Relaxed crystal structures

Sn(NO3)4 (P21/c), relaxed in r2SCAN+rVV10:
{"group": "P2_1/c", "cell": {"a": 7.685, "b": 13.46, "c": 9.901, "beta": 123.64}, "sites": [["Sn", "4e", 0.1756, 0.1709, 0.4612], ["N", "4e", 0.0146, 0.5457, 0.2796], ["N", "4e", 0.1502, 0.7445, 0.0573], ["N", "4e", 0.4032, 0.1705, 0.032], ["N", "4e", 0.5009, 0.5633, 0.8367], ["O", "4e", 0.0104, 0.0338, 0.3611], ["O", "4e", 0.023, 0.6841, 0.9445], ["O", "4e", 0.0654, 0.1278, 0.212], ["O", "4e", 0.1022, 0.7383, 0.6628], ["O", "4e", 0.1005, 0.0129, 0.8865], ["O", "4e", 0.2962, 0.7181, 0.5661], ["O", "4e", 0.3063, 0.2108, 0.8908], ["O", "4e", 0.3478, 0.5173, 0.7441], ["O", "4e", 0.3477, 0.0785, 0.6804], ["O", "4e", 0.3583, 0.2122, 0.1286], ["O", "4e", 0.4693, 0.1042, 0.532], ["O", "4e", 0.4772, 0.6033, 0.4262]]}

La2MgSnO6 (P21/c), relaxed in r2SCAN+rVV10:
{"group": "P2_1/n", "cell": {"a": 5.627, "b": 5.707, "c": 8.005, "beta": 89.86}, "sites": [["La", "4e", 0.9899, 0.0399, 0.2496], ["Sn", "2b", 0.5, 0, 0], ["Mg", "2c", 0, 0.5, 0], ["O", "4e", 0.0899, 0.4748, 0.2511], ["O", "4e", 0.7066, 0.2903, 0.0485], ["O", "4e", 0.7096, 0.2925, 0.4524]]}

Ca2LaAl3Sn2O12 (I41/acd), relaxed in r2SCAN+rVV10:
{"group": "I4_1/acd", "origin": 2, "cell": {"a": 12.463, "c": 12.603}, "sites": [["La", "8b", 0, 0.25, 0.125], ["Ca", "16e", 0.1273, 0, 0.25], ["Sn", "16c", 0, 0, 0], ["Al", "8a", 0, 0.25, 0.375], ["Al", "16e", 0.3752, 0, 0.25], ["O", "32g", 0.9676, 0.0502, 0.1537], ["O", "32g", 0.0515, 0.1535, 0.9644], ["O", "32g", 0.1526, 0.9659, 0.0492]]}

SrBe4SnO7 (P63mc), relaxed in r2SCAN+rVV10:
{"group": "P6_3mc", "cell": {"a": 5.516, "c": 8.991}, "sites": [["Sr", "2b", "1/3", "2/3", 0.625], ["Sn", "2b", "1/3", "2/3", 0.0003], ["Be", "2a", 0, 0, 0.0628], ["Be", "6c", 0.1656, 0.8344, 0.3125], ["O", "2a", 0, 0, 0.3779], ["O", "6c", 0.4926, 0.5074, 0.3678], ["O", "6c", 0.1577, 0.8423, 0.1308]]}

BaBe4SnO7 (P63mc), relaxed in r2SCAN+rVV10:
{"group": "P6_3mc", "cell": {"a": 5.578, "c": 9.094}, "sites": [["Ba", "2b", "1/3", "2/3", 0.625], ["Sn", "2b", "1/3", "2/3", 0.0009], ["Be", "2a", 0, 0, 0.064], ["Be", "6c", 0.1659, 0.8341, 0.3132], ["O", "2a", 0, 0, 0.3786], ["O", "6c", 0.4926, 0.5074, 0.3688], ["O", "6c", 0.1579, 0.8421, 0.1316]]}

Ca3Y3ScAl6Sn3O24 (R-3c), relaxed in r2SCAN+rVV10:
{"group": "R-3c", "cell": {"a": 17.456, "c": 10.754}, "sites": [["Ca", "18e", 0.1177, 0, 0.25], ["Y", "18e", 0.6235, 0, 0.25], ["Sc", "6b", 0, 0, 0], ["Sn", "18d", 0.5, 0, 0], ["Al", "36f", 0.1646, 0.2079, 0.0859], ["O", "36f", 0.0949, 0.0973, 0.1166], ["O", "36f", 0.1172, 0.2614, 0.1724], ["O", "36f", 0.279, 0.2451, 0.1217], ["O", "36f", 0.184, 0.2419, 0.9275]]}

CaBe4SnO7 (P63mc), relaxed in r2SCAN+rVV10:
{"group": "P6_3mc", "cell": {"a": 5.476, "c": 8.946}, "sites": [["Ca", "2b", "1/3", "2/3", 0.625], ["Sn", "2b", "1/3", "2/3", -0.0061], ["Be", "2a", 0, 0, 0.0554], ["Be", "6c", 0.1654, 0.8346, 0.3058], ["O", "2a", 0, 0, 0.371], ["O", "6c", 0.4933, 0.5067, 0.3594], ["O", "6c", 0.1576, 0.8424, 0.1239]]}

Ba2HfSnO6 (Fm-3m), relaxed in r2SCAN+rVV10:
{"group": "Fm-3m", "cell": {"a": 8.279}, "sites": [["Ba", "8c", 0.25, 0.25, 0.25], ["Sn", "4a", 0, 0, 0], ["Hf", "4b", 0.5, 0.5, 0.5], ["O", "24e", 0.2494, 0, 0]]}

Sr2LaAl3Sn2O12 (I41/acd), relaxed in r2SCAN+rVV10:
{"group": "I4_1/acd", "origin": 2, "cell": {"a": 12.676, "c": 12.706}, "sites": [["La", "8b", 0, 0.25, 0.125], ["Sr", "16e", 0.1273, 0, 0.25], ["Sn", "16c", 0, 0, 0], ["Al", "8a", 0, 0.25, 0.375], ["Al", "16e", 0.3758, 0, 0.25], ["O", "32g", 0.9645, 0.05, 0.1517], ["O", "32g", 0.0466, 0.1534, 0.9654], ["O", "32g", 0.1506, 0.9614, 0.0471]]}

SrBe4SnO7 (F-43m), relaxed in r2SCAN+rVV10:
{"group": "F-43m", "cell": {"a": 7.8}, "sites": [["Sr", "4d", 0.75, 0.75, 0.75], ["Sn", "4a", 0, 0, 0], ["Be", "16e", 0.3751, 0.3751, 0.3751], ["O", "4c", 0.25, 0.25, 0.25], ["O", "24f", 0.2614, 0, 0]]}

SrBe4SnO7 (P63mc), relaxed in r2SCAN+rVV10:
{"group": "P6_3mc", "cell": {"a": 5.516, "c": 17.996}, "sites": [["Sr", "2b", "1/3", "2/3", 0.5624], ["Sr", "2a", 0, 0, 0.3128], ["Sn", "2a", 0, 0, 0.0008], ["Sn", "2b", "1/3", "2/3", 0.7496], ["Be", "2b", "1/3", "2/3", 0.031], ["Be", "2b", "1/3", "2/3", 0.2819], ["Be", "6c", 0.1679, 0.8321, 0.1563], ["Be", "6c", 0.5, 0.5, 0.4064], ["O", "2b", "1/3", "2/3", 0.1894], ["O", "2b", "1/3", "2/3", 0.9374], ["O", "6c", 0.176, 0.824, 0.0655], ["O", "6c", 0.8409, 0.1591, 0.1837], ["O", "6c", 0.4928, 0.5072, 0.3155], ["O", "6c", 0.1741, 0.8259, 0.435]]}
